Relaxed structures from a DFT study of the reaction C2H2(g) → C2H2* (addition to dangling bonds; one C atom bonds to each site) at two neighbouring rebonded atoms at a step's foot (bare Si and bare Si) on otherwise H-covered Si(001)-2×1 with rebonded SB steps

They can include metastable forms and reference structures, such as a clean host or a free molecule. Learned potentials proposed many of the starting structures, and made any amorphous part.

A slab (C2H92Si204), relaxed in r2SCAN+rVV10 with the first 128 atoms held:
298
Lattice="15.3748 0 0 0 30.7495 0 0 0 22.5" pbc="T T F"
H 1.922 0.789 6
H 5.766 0.789 6
H 9.609 0.789 6
H 13.453 0.789 6
H 1.922 3.055 6
H 5.766 3.055 6
H 9.609 3.055 6
H 13.453 3.055 6
H 1.922 4.633 6
H 5.766 4.633 6
H 9.609 4.633 6
H 13.453 4.633 6
H 1.922 6.899 6
H 5.766 6.899 6
H 9.609 6.899 6
H 13.453 6.899 6
H 1.922 8.476 6
H 5.766 8.476 6
H 9.609 8.476 6
H 13.453 8.476 6
H 1.922 10.742 6
H 5.766 10.742 6
H 9.609 10.742 6
H 13.453 10.742 6
H 1.922 12.32 6
H 5.766 12.32 6
H 9.609 12.32 6
H 13.453 12.32 6
H 1.922 14.586 6
H 5.766 14.586 6
H 9.609 14.586 6
H 13.453 14.586 6
H 1.922 16.164 6
H 5.766 16.164 6
H 9.609 16.164 6
H 13.453 16.164 6
H 1.922 18.43 6
H 5.766 18.43 6
H 9.609 18.43 6
H 13.453 18.43 6
H 1.922 20.007 6
H 5.766 20.007 6
H 9.609 20.007 6
H 13.453 20.007 6
H 1.922 22.273 6
H 5.766 22.273 6
H 9.609 22.273 6
H 13.453 22.273 6
H 1.922 23.851 6
H 5.766 23.851 6
H 9.609 23.851 6
H 13.453 23.851 6
H 1.922 26.117 6
H 5.766 26.117 6
H 9.609 26.117 6
H 13.453 26.117 6
H 1.922 27.695 6
H 5.766 27.695 6
H 9.609 27.695 6
H 13.453 27.695 6
H 1.922 29.961 6
H 5.766 29.961 6
H 9.609 29.961 6
H 13.453 29.961 6
Si 1.922 1.922 6.968
Si 5.766 1.922 6.968
Si 9.609 1.922 6.968
Si 13.453 1.922 6.968
Si 1.922 5.766 6.968
Si 5.766 5.766 6.968
Si 9.609 5.766 6.968
Si 13.453 5.766 6.968
Si 1.922 9.609 6.968
Si 5.766 9.609 6.968
Si 9.609 9.609 6.968
Si 13.453 9.609 6.968
Si 1.922 13.453 6.968
Si 5.766 13.453 6.968
Si 9.609 13.453 6.968
Si 13.453 13.453 6.968
Si 1.922 17.297 6.968
Si 5.766 17.297 6.968
Si 9.609 17.297 6.968
Si 13.453 17.297 6.968
Si 1.922 21.14 6.968
Si 5.766 21.14 6.968
Si 9.609 21.14 6.968
Si 13.453 21.14 6.968
Si 1.922 24.984 6.968
Si 5.766 24.984 6.968
Si 9.609 24.984 6.968
Si 13.453 24.984 6.968
Si 1.922 28.828 6.968
Si 5.766 28.828 6.968
Si 9.609 28.828 6.968
Si 13.453 28.828 6.968
Si 0 1.922 8.327
Si 3.844 1.922 8.327
Si 7.687 1.922 8.327
Si 11.531 1.922 8.327
Si 0 5.766 8.327
Si 3.844 5.766 8.327
Si 7.687 5.766 8.327
Si 11.531 5.766 8.327
Si 0 9.609 8.327
Si 3.844 9.609 8.327
Si 7.687 9.609 8.327
Si 11.531 9.609 8.327
Si 0 13.453 8.327
Si 3.844 13.453 8.327
Si 7.687 13.453 8.327
Si 11.531 13.453 8.327
Si 0 17.297 8.327
Si 3.844 17.297 8.327
Si 7.687 17.297 8.327
Si 11.531 17.297 8.327
Si 0 21.14 8.327
Si 3.844 21.14 8.327
Si 7.687 21.14 8.327
Si 11.531 21.14 8.327
Si 0 24.984 8.327
Si 3.844 24.984 8.327
Si 7.687 24.984 8.327
Si 11.531 24.984 8.327
Si 0 28.828 8.327
Si 3.844 28.828 8.327
Si 7.687 28.828 8.327
Si 11.531 28.828 8.327
Si 0 3.844 9.63
Si 3.844 3.844 9.63
Si 7.688 3.844 9.63
Si 11.531 3.844 9.63
Si 3.865 11.526 9.617
Si 7.664 11.528 9.613
Si 11.551 11.526 9.617
Si 15.354 11.526 9.618
Si 3.863 26.911 9.616
Si 7.668 26.911 9.616
Si 11.551 26.911 9.616
Si 15.355 26.911 9.616
Si 3.868 15.381 9.668
Si 7.662 15.381 9.668
Si 11.556 15.38 9.67
Si 15.35 15.38 9.669
Si 3.876 19.218 9.711
Si 7.654 19.219 9.711
Si 11.564 19.218 9.711
Si 15.342 19.218 9.711
Si 3.868 23.057 9.669
Si 7.662 23.057 9.669
Si 11.556 23.057 9.669
Si 15.35 23.056 9.669
Si 0 7.718 9.795
Si 3.847 7.718 9.794
Si 7.684 7.717 9.793
Si 11.535 7.717 9.792
Si 3.846 30.719 9.795
Si 7.685 30.719 9.795
Si 11.533 30.719 9.795
Si 15.373 30.719 9.795
Si 1.922 3.843 10.944
Si 5.766 3.844 10.945
Si 9.609 3.844 10.945
Si 13.453 3.842 10.944
Si 1.923 11.497 10.868
Si 9.607 11.504 10.864
Si 1.922 26.94 10.869
Si 9.609 26.94 10.869
Si 5.768 11.579 10.961
Si 13.449 11.575 10.965
Si 1.922 15.38 10.953
Si 9.608 15.385 10.953
Si 1.922 19.218 11.006
Si 9.609 19.22 11.006
Si 1.922 23.056 10.953
Si 9.609 23.057 10.953
Si 5.766 26.857 10.958
Si 13.453 26.857 10.958
Si 5.765 15.429 11.072
Si 13.453 15.427 11.074
Si 5.765 23.009 11.073
Si 13.453 23.009 11.073
Si 1.924 7.757 11.234
Si 5.766 7.778 11.246
Si 9.61 7.753 11.227
Si 13.454 7.774 11.244
Si 5.765 19.219 11.174
Si 13.453 19.218 11.174
Si 1.922 30.679 11.234
Si 5.766 30.659 11.245
Si 9.609 30.68 11.235
Si 13.453 30.659 11.245
Si 1.921 13.393 12.161
Si 9.599 13.398 12.16
Si 1.922 25.043 12.161
Si 9.609 25.044 12.161
Si 5.765 13.472 12.337
Si 13.456 13.469 12.341
Si 1.921 17.269 12.304
Si 9.608 17.271 12.304
Si 1.922 21.168 12.304
Si 9.609 21.169 12.304
Si 5.766 24.967 12.338
Si 13.453 24.966 12.338
Si 1.922 2.01 12.428
Si 5.766 2.004 12.427
Si 9.609 2.01 12.429
Si 13.453 2.003 12.427
Si 1.923 5.677 12.428
Si 5.766 5.684 12.427
Si 9.609 5.678 12.429
Si 13.453 5.682 12.426
Si 1.926 9.848 12.525
Si 9.617 9.843 12.504
Si 1.922 28.588 12.525
Si 9.609 28.588 12.525
Si 5.776 9.877 12.564
Si 13.456 9.867 12.568
Si 5.765 17.273 12.555
Si 13.453 17.272 12.557
Si 5.765 21.165 12.555
Si 13.453 21.164 12.556
Si 5.766 28.558 12.559
Si 13.453 28.557 12.559
Si -0.001 2.638 13.642
Si 3.846 2.638 13.642
Si 7.686 2.64 13.642
Si 11.533 2.639 13.642
Si -0.001 5.049 13.642
Si 3.846 5.049 13.642
Si 11.533 5.05 13.642
Si 7.686 5.051 13.644
Si 0.064 13.131 13.57
Si 3.782 13.135 13.566
Si 7.744 13.135 13.569
Si 11.464 13.145 13.561
Si 0.062 25.303 13.567
Si 3.781 25.303 13.567
Si 7.75 25.304 13.567
Si 11.469 25.303 13.567
Si 0.029 10.631 13.739
Si 3.826 10.636 13.735
Si 7.738 10.619 13.739
Si 11.5 10.645 13.703
Si 0.024 27.802 13.736
Si 3.82 27.802 13.736
Si 7.711 27.802 13.736
Si 11.507 27.802 13.736
Si 0.115 17.18 13.804
Si 3.728 17.181 13.803
Si 7.802 17.182 13.804
Si 11.415 17.182 13.804
Si 0.115 21.256 13.804
Si 3.728 21.256 13.803
Si 7.803 21.257 13.803
Si 11.415 21.257 13.804
Si 0.713 15.067 14.902
Si 3.133 15.068 14.9
Si 8.395 15.068 14.9
Si 10.816 15.071 14.902
Si 0.711 23.369 14.9
Si 3.132 23.37 14.9
Si 8.399 23.37 14.9
Si 10.819 23.37 14.9
H 0 2.112 15.039
H 3.845 2.112 15.039
H 7.687 2.113 15.04
H 11.532 2.113 15.04
H -0.001 5.575 15.039
H 3.844 5.575 15.039
H 7.687 5.578 15.041
H 11.532 5.577 15.039
Si 0.715 19.218 14.981
Si 3.129 19.219 14.98
Si 8.401 19.22 14.981
Si 10.816 19.22 14.981
H 0.048 10.142 15.149
H 3.804 10.147 15.146
H 0.04 28.293 15.146
H 3.804 28.293 15.146
H 7.727 28.293 15.146
H 11.492 28.293 15.146
C 7.812 9.998 15.53
H 9.965 9.463 15.884
C 8.909 9.593 16.1
H 6.873 10.01 16.086
H 0.229 15.068 16.315
H 3.618 15.068 16.314
H 7.911 15.07 16.313
H 11.303 15.068 16.314
H 0.227 23.369 16.314
H 3.616 23.369 16.314
H 7.914 23.37 16.314
H 11.304 23.37 16.314
H 0.221 19.219 16.391
H 3.623 19.218 16.39
H 7.908 19.22 16.391
H 11.309 19.22 16.391

A slab (C2H92Si204), relaxed in r2SCAN+rVV10 with the first 128 atoms held:
298
Lattice="15.3748 0 0 0 30.7495 0 0 0 22.5" pbc="T T F"
H 1.922 0.789 6
H 5.766 0.789 6
H 9.609 0.789 6
H 13.453 0.789 6
H 1.922 3.055 6
H 5.766 3.055 6
H 9.609 3.055 6
H 13.453 3.055 6
H 1.922 4.633 6
H 5.766 4.633 6
H 9.609 4.633 6
H 13.453 4.633 6
H 1.922 6.899 6
H 5.766 6.899 6
H 9.609 6.899 6
H 13.453 6.899 6
H 1.922 8.476 6
H 5.766 8.476 6
H 9.609 8.476 6
H 13.453 8.476 6
H 1.922 10.742 6
H 5.766 10.742 6
H 9.609 10.742 6
H 13.453 10.742 6
H 1.922 12.32 6
H 5.766 12.32 6
H 9.609 12.32 6
H 13.453 12.32 6
H 1.922 14.586 6
H 5.766 14.586 6
H 9.609 14.586 6
H 13.453 14.586 6
H 1.922 16.164 6
H 5.766 16.164 6
H 9.609 16.164 6
H 13.453 16.164 6
H 1.922 18.43 6
H 5.766 18.43 6
H 9.609 18.43 6
H 13.453 18.43 6
H 1.922 20.007 6
H 5.766 20.007 6
H 9.609 20.007 6
H 13.453 20.007 6
H 1.922 22.273 6
H 5.766 22.273 6
H 9.609 22.273 6
H 13.453 22.273 6
H 1.922 23.851 6
H 5.766 23.851 6
H 9.609 23.851 6
H 13.453 23.851 6
H 1.922 26.117 6
H 5.766 26.117 6
H 9.609 26.117 6
H 13.453 26.117 6
H 1.922 27.695 6
H 5.766 27.695 6
H 9.609 27.695 6
H 13.453 27.695 6
H 1.922 29.961 6
H 5.766 29.961 6
H 9.609 29.961 6
H 13.453 29.961 6
Si 1.922 1.922 6.968
Si 5.766 1.922 6.968
Si 9.609 1.922 6.968
Si 13.453 1.922 6.968
Si 1.922 5.766 6.968
Si 5.766 5.766 6.968
Si 9.609 5.766 6.968
Si 13.453 5.766 6.968
Si 1.922 9.609 6.968
Si 5.766 9.609 6.968
Si 9.609 9.609 6.968
Si 13.453 9.609 6.968
Si 1.922 13.453 6.968
Si 5.766 13.453 6.968
Si 9.609 13.453 6.968
Si 13.453 13.453 6.968
Si 1.922 17.297 6.968
Si 5.766 17.297 6.968
Si 9.609 17.297 6.968
Si 13.453 17.297 6.968
Si 1.922 21.14 6.968
Si 5.766 21.14 6.968
Si 9.609 21.14 6.968
Si 13.453 21.14 6.968
Si 1.922 24.984 6.968
Si 5.766 24.984 6.968
Si 9.609 24.984 6.968
Si 13.453 24.984 6.968
Si 1.922 28.828 6.968
Si 5.766 28.828 6.968
Si 9.609 28.828 6.968
Si 13.453 28.828 6.968
Si 0 1.922 8.327
Si 3.844 1.922 8.327
Si 7.687 1.922 8.327
Si 11.531 1.922 8.327
Si 0 5.766 8.327
Si 3.844 5.766 8.327
Si 7.687 5.766 8.327
Si 11.531 5.766 8.327
Si 0 9.609 8.327
Si 3.844 9.609 8.327
Si 7.687 9.609 8.327
Si 11.531 9.609 8.327
Si 0 13.453 8.327
Si 3.844 13.453 8.327
Si 7.687 13.453 8.327
Si 11.531 13.453 8.327
Si 0 17.297 8.327
Si 3.844 17.297 8.327
Si 7.687 17.297 8.327
Si 11.531 17.297 8.327
Si 0 21.14 8.327
Si 3.844 21.14 8.327
Si 7.687 21.14 8.327
Si 11.531 21.14 8.327
Si 0 24.984 8.327
Si 3.844 24.984 8.327
Si 7.687 24.984 8.327
Si 11.531 24.984 8.327
Si 0 28.828 8.327
Si 3.844 28.828 8.327
Si 7.687 28.828 8.327
Si 11.531 28.828 8.327
Si 0 3.844 9.63
Si 3.844 3.844 9.63
Si 7.688 3.844 9.63
Si 11.531 3.844 9.63
Si 3.864 11.527 9.616
Si 7.667 11.526 9.618
Si 11.551 11.527 9.615
Si 15.354 11.527 9.616
Si 3.863 26.911 9.616
Si 7.668 26.911 9.616
Si 11.551 26.911 9.616
Si 15.355 26.911 9.616
Si 3.867 15.381 9.668
Si 7.663 15.38 9.67
Si 11.557 15.381 9.668
Si 15.349 15.38 9.67
Si 3.876 19.218 9.711
Si 7.654 19.218 9.711
Si 11.564 19.218 9.71
Si 15.342 19.218 9.711
Si 3.868 23.057 9.669
Si 7.662 23.057 9.669
Si 11.556 23.057 9.669
Si 15.35 23.056 9.669
Si 0 7.716 9.792
Si 3.846 7.718 9.794
Si 7.685 7.717 9.793
Si 11.533 7.717 9.793
Si 3.846 30.719 9.795
Si 7.686 30.719 9.795
Si 11.533 30.719 9.795
Si 15.373 30.719 9.795
Si 1.922 3.844 10.944
Si 5.766 3.843 10.944
Si 9.609 3.844 10.945
Si 13.453 3.843 10.945
Si 1.922 11.497 10.867
Si 9.609 11.5 10.871
Si 1.922 26.94 10.869
Si 9.609 26.94 10.869
Si 5.768 11.577 10.963
Si 13.451 11.58 10.959
Si 1.921 15.38 10.953
Si 9.611 15.383 10.953
Si 1.922 19.218 11.006
Si 9.609 19.219 11.006
Si 1.922 23.056 10.953
Si 9.609 23.057 10.953
Si 5.766 26.857 10.958
Si 13.453 26.857 10.958
Si 5.764 15.429 11.072
Si 13.452 15.426 11.075
Si 5.765 23.009 11.073
Si 13.453 23.009 11.073
Si 1.922 7.758 11.233
Si 5.767 7.776 11.244
Si 9.608 7.756 11.231
Si 13.456 7.774 11.24
Si 5.765 19.219 11.174
Si 13.453 19.218 11.174
Si 1.922 30.679 11.234
Si 5.766 30.659 11.245
Si 9.609 30.68 11.235
Si 13.453 30.659 11.245
Si 1.921 13.393 12.161
Si 9.618 13.397 12.162
Si 1.922 25.043 12.161
Si 9.609 25.044 12.161
Si 5.759 13.471 12.337
Si 13.448 13.467 12.343
Si 1.921 17.269 12.304
Si 9.61 17.271 12.304
Si 1.922 21.168 12.304
Si 9.609 21.169 12.304
Si 5.766 24.967 12.338
Si 13.453 24.967 12.338
Si 1.922 2.01 12.429
Si 5.766 2.003 12.427
Si 9.61 2.01 12.429
Si 13.453 2.004 12.427
Si 1.923 5.678 12.428
Si 5.766 5.683 12.426
Si 9.609 5.678 12.429
Si 13.452 5.684 12.426
Si 1.923 9.849 12.523
Si 9.609 9.842 12.519
Si 1.922 28.588 12.525
Si 9.609 28.588 12.525
Si 5.767 9.871 12.564
Si 13.458 9.871 12.551
Si 5.765 17.273 12.556
Si 13.453 17.272 12.556
Si 5.765 21.165 12.556
Si 13.453 21.164 12.555
Si 5.766 28.557 12.559
Si 13.453 28.557 12.559
Si 3.846 2.638 13.642
Si 7.686 2.639 13.642
Si 11.533 2.64 13.643
Si 15.373 2.639 13.642
Si -0.001 5.05 13.64
Si 3.846 5.049 13.642
Si 7.686 5.05 13.643
Si 11.532 5.052 13.644
Si 0.061 13.133 13.567
Si 3.778 13.131 13.569
Si 7.75 13.149 13.557
Si 11.467 13.128 13.578
Si 0.062 25.303 13.567
Si 3.781 25.303 13.567
Si 7.75 25.304 13.567
Si 11.469 25.304 13.567
Si 0.026 10.633 13.734
Si 3.82 10.632 13.737
Si 11.517 10.606 13.74
Si 7.715 10.653 13.704
Si 0.024 27.802 13.736
Si 3.82 27.802 13.736
Si 7.711 27.802 13.736
Si 11.507 27.802 13.736
Si 0.115 17.18 13.804
Si 3.728 17.18 13.804
Si 7.803 17.184 13.803
Si 11.416 17.183 13.804
Si 0.115 21.256 13.803
Si 3.728 21.256 13.804
Si 7.803 21.257 13.803
Si 11.416 21.257 13.803
Si 0.71 15.066 14.901
Si 3.131 15.066 14.901
Si 8.399 15.072 14.901
Si 10.819 15.07 14.901
Si 0.711 23.369 14.9
Si 3.132 23.369 14.9
Si 8.399 23.37 14.9
Si 10.82 23.37 14.9
H -0.001 2.114 15.04
H 3.844 2.112 15.039
H 7.687 2.112 15.04
H 11.532 2.114 15.04
H 3.845 5.576 15.039
H 7.686 5.577 15.04
H 11.533 5.579 15.041
H 15.373 5.579 15.038
Si 0.714 19.218 14.98
Si 3.129 19.218 14.98
Si 8.402 19.22 14.98
Si 10.817 19.22 14.981
H 0.046 10.141 15.143
H 3.799 10.142 15.147
H 0.04 28.293 15.146
H 3.804 28.293 15.146
H 7.727 28.293 15.146
H 11.492 28.293 15.146
H 13.158 8.434 15.458
C 11.48 9.906 15.494
C 12.319 8.981 15.867
H 10.705 10.275 16.168
H 0.226 15.067 16.314
H 3.615 15.067 16.314
H 7.912 15.069 16.313
H 11.302 15.073 16.315
H 0.227 23.369 16.314
H 3.616 23.369 16.314
H 7.915 23.37 16.314
H 11.304 23.37 16.314
H 0.221 19.218 16.39
H 3.622 19.218 16.39
H 7.908 19.22 16.39
H 11.31 19.221 16.391

A slab (C2H92Si204), relaxed in r2SCAN+rVV10 with the first 128 atoms held:
298
Lattice="15.3748 0 0 0 30.7495 0 0 0 22.5" pbc="T T F"
H 1.922 0.789 6
H 5.766 0.789 6
H 9.609 0.789 6
H 13.453 0.789 6
H 1.922 3.055 6
H 5.766 3.055 6
H 9.609 3.055 6
H 13.453 3.055 6
H 1.922 4.633 6
H 5.766 4.633 6
H 9.609 4.633 6
H 13.453 4.633 6
H 1.922 6.899 6
H 5.766 6.899 6
H 9.609 6.899 6
H 13.453 6.899 6
H 1.922 8.476 6
H 5.766 8.476 6
H 9.609 8.476 6
H 13.453 8.476 6
H 1.922 10.742 6
H 5.766 10.742 6
H 9.609 10.742 6
H 13.453 10.742 6
H 1.922 12.32 6
H 5.766 12.32 6
H 9.609 12.32 6
H 13.453 12.32 6
H 1.922 14.586 6
H 5.766 14.586 6
H 9.609 14.586 6
H 13.453 14.586 6
H 1.922 16.164 6
H 5.766 16.164 6
H 9.609 16.164 6
H 13.453 16.164 6
H 1.922 18.43 6
H 5.766 18.43 6
H 9.609 18.43 6
H 13.453 18.43 6
H 1.922 20.007 6
H 5.766 20.007 6
H 9.609 20.007 6
H 13.453 20.007 6
H 1.922 22.273 6
H 5.766 22.273 6
H 9.609 22.273 6
H 13.453 22.273 6
H 1.922 23.851 6
H 5.766 23.851 6
H 9.609 23.851 6
H 13.453 23.851 6
H 1.922 26.117 6
H 5.766 26.117 6
H 9.609 26.117 6
H 13.453 26.117 6
H 1.922 27.695 6
H 5.766 27.695 6
H 9.609 27.695 6
H 13.453 27.695 6
H 1.922 29.961 6
H 5.766 29.961 6
H 9.609 29.961 6
H 13.453 29.961 6
Si 1.922 1.922 6.968
Si 5.766 1.922 6.968
Si 9.609 1.922 6.968
Si 13.453 1.922 6.968
Si 1.922 5.766 6.968
Si 5.766 5.766 6.968
Si 9.609 5.766 6.968
Si 13.453 5.766 6.968
Si 1.922 9.609 6.968
Si 5.766 9.609 6.968
Si 9.609 9.609 6.968
Si 13.453 9.609 6.968
Si 1.922 13.453 6.968
Si 5.766 13.453 6.968
Si 9.609 13.453 6.968
Si 13.453 13.453 6.968
Si 1.922 17.297 6.968
Si 5.766 17.297 6.968
Si 9.609 17.297 6.968
Si 13.453 17.297 6.968
Si 1.922 21.14 6.968
Si 5.766 21.14 6.968
Si 9.609 21.14 6.968
Si 13.453 21.14 6.968
Si 1.922 24.984 6.968
Si 5.766 24.984 6.968
Si 9.609 24.984 6.968
Si 13.453 24.984 6.968
Si 1.922 28.828 6.968
Si 5.766 28.828 6.968
Si 9.609 28.828 6.968
Si 13.453 28.828 6.968
Si 0 1.922 8.327
Si 3.844 1.922 8.327
Si 7.687 1.922 8.327
Si 11.531 1.922 8.327
Si 0 5.766 8.327
Si 3.844 5.766 8.327
Si 7.687 5.766 8.327
Si 11.531 5.766 8.327
Si 0 9.609 8.327
Si 3.844 9.609 8.327
Si 7.687 9.609 8.327
Si 11.531 9.609 8.327
Si 0 13.453 8.327
Si 3.844 13.453 8.327
Si 7.687 13.453 8.327
Si 11.531 13.453 8.327
Si 0 17.297 8.327
Si 3.844 17.297 8.327
Si 7.687 17.297 8.327
Si 11.531 17.297 8.327
Si 0 21.14 8.327
Si 3.844 21.14 8.327
Si 7.687 21.14 8.327
Si 11.531 21.14 8.327
Si 0 24.984 8.327
Si 3.844 24.984 8.327
Si 7.687 24.984 8.327
Si 11.531 24.984 8.327
Si 0 28.828 8.327
Si 3.844 28.828 8.327
Si 7.687 28.828 8.327
Si 11.531 28.828 8.327
Si 3.838 3.843 9.629
Si 7.68 3.843 9.629
Si 11.525 3.844 9.631
Si 15.37 3.844 9.63
Si 3.885 11.528 9.616
Si 7.694 11.525 9.635
Si 11.587 11.525 9.611
Si 15.367 11.527 9.621
Si 3.863 26.911 9.615
Si 7.667 26.911 9.615
Si 11.551 26.911 9.616
Si 15.355 26.911 9.615
Si 3.882 15.38 9.669
Si 7.676 15.378 9.676
Si 11.562 15.38 9.671
Si 15.365 15.384 9.665
Si 3.879 19.219 9.71
Si 7.655 19.219 9.709
Si 11.566 19.219 9.711
Si 15.345 19.22 9.71
Si 3.868 23.057 9.668
Si 7.662 23.057 9.668
Si 11.557 23.057 9.668
Si 15.351 23.057 9.668
Si 3.832 7.715 9.792
Si 7.637 7.699 9.761
Si 11.515 7.723 9.798
Si 15.355 7.724 9.801
Si 3.843 30.719 9.794
Si 7.683 30.719 9.795
Si 11.531 30.719 9.794
Si 15.371 30.719 9.794
Si 1.916 3.844 10.944
Si 5.758 3.839 10.944
Si 9.601 3.833 10.942
Si 13.447 3.85 10.945
Si 1.942 11.496 10.863
Si 9.679 11.511 10.898
Si 1.922 26.94 10.869
Si 9.609 26.94 10.868
Si 5.788 11.563 10.971
Si 13.468 11.602 10.973
Si 1.936 15.379 10.953
Si 9.623 15.36 10.97
Si 1.925 19.218 11.006
Si 9.61 19.217 11.003
Si 1.922 23.056 10.953
Si 9.609 23.057 10.95
Si 5.765 26.857 10.957
Si 13.453 26.86 10.958
Si 5.778 15.414 11.078
Si 13.47 15.453 11.06
Si 5.765 23.009 11.071
Si 13.454 23.014 11.072
Si 9.545 7.702 11.187
Si 1.911 7.76 11.233
Si 5.749 7.775 11.244
Si 5.768 19.216 11.172
Si 13.457 19.228 11.173
Si 1.919 30.679 11.234
Si 5.762 30.656 11.244
Si 9.607 30.677 11.234
Si 13.45 30.662 11.245
Si 13.426 7.794 11.263
Si 1.95 13.389 12.161
Si 9.645 13.384 12.218
Si 1.922 25.044 12.161
Si 9.609 25.044 12.16
Si 9.062 9.78 12.291
Si 5.797 13.455 12.349
Si 13.487 13.513 12.335
Si 1.931 17.268 12.303
Si 9.612 17.269 12.302
Si 1.924 21.168 12.303
Si 9.61 21.169 12.301
Si 5.765 24.966 12.337
Si 13.453 24.97 12.338
Si 1.914 2.01 12.428
Si 5.756 1.999 12.425
Si 9.601 2.005 12.431
Si 13.445 2.009 12.426
Si 1.911 5.68 12.427
Si 5.753 5.68 12.423
Si 9.581 5.66 12.432
Si 13.441 5.691 12.43
Si 1.94 9.849 12.517
Si 1.921 28.588 12.525
Si 9.608 28.588 12.524
Si 5.811 9.86 12.565
Si 13.445 9.915 12.58
Si 5.774 17.268 12.553
Si 13.462 17.287 12.557
Si 5.767 21.164 12.553
Si 13.455 21.172 12.556
Si 5.764 28.557 12.559
Si 13.453 28.561 12.559
Si 3.837 2.638 13.641
Si 7.675 2.629 13.643
Si 11.523 2.643 13.641
Si 15.365 2.642 13.642
Si 3.833 5.049 13.641
Si 7.663 5.039 13.649
Si 11.518 5.056 13.639
Si 15.363 5.053 13.642
Si 0.089 13.139 13.562
Si 3.806 13.117 13.569
Si 7.776 13.097 13.593
Si 11.53 13.258 13.615
Si 0.063 25.304 13.568
Si 3.781 25.303 13.566
Si 7.749 25.305 13.565
Si 11.468 25.31 13.566
Si 0.047 10.638 13.719
Si 3.842 10.61 13.733
Si 0.023 27.803 13.737
Si 3.819 27.802 13.736
Si 7.71 27.803 13.735
Si 11.506 27.806 13.735
Si 0.126 17.181 13.804
Si 3.739 17.179 13.802
Si 7.808 17.185 13.805
Si 11.421 17.229 13.802
Si 0.119 21.257 13.804
Si 3.731 21.257 13.802
Si 7.803 21.262 13.801
Si 11.416 21.276 13.8
Si 7.675 10.552 13.967
Si 11.902 10.924 14.158
Si 0.732 15.067 14.899
Si 3.153 15.061 14.896
Si 8.403 15.072 14.898
Si 10.827 15.156 14.925
Si 0.714 23.37 14.901
Si 3.134 23.37 14.9
Si 8.398 23.375 14.899
Si 10.818 23.382 14.9
H 3.837 2.112 15.039
H 7.676 2.1 15.039
H 11.524 2.121 15.04
H 15.366 2.117 15.04
H 3.837 5.576 15.038
H 7.674 5.569 15.044
H 11.511 5.584 15.036
H 15.367 5.579 15.04
Si 0.722 19.219 14.98
Si 3.137 19.217 14.979
Si 8.402 19.228 14.978
Si 10.817 19.251 14.981
H 0.058 10.149 15.13
H 3.806 10.123 15.144
H 0.039 28.296 15.146
H 3.804 28.294 15.145
H 7.726 28.295 15.145
H 11.49 28.298 15.145
C 10.98 9.961 15.423
H 10.108 9.397 15.736
C 12.121 10.405 15.913
H 0.247 15.064 16.312
H 3.636 15.069 16.31
H 7.925 15.09 16.314
H 11.309 15.153 16.339
H 0.23 23.37 16.314
H 3.619 23.371 16.313
H 7.912 23.373 16.312
H 11.304 23.377 16.312
H 0.23 19.218 16.39
H 3.63 19.221 16.389
H 7.908 19.228 16.388
H 11.314 19.242 16.389
H 12.658 10.372 16.854
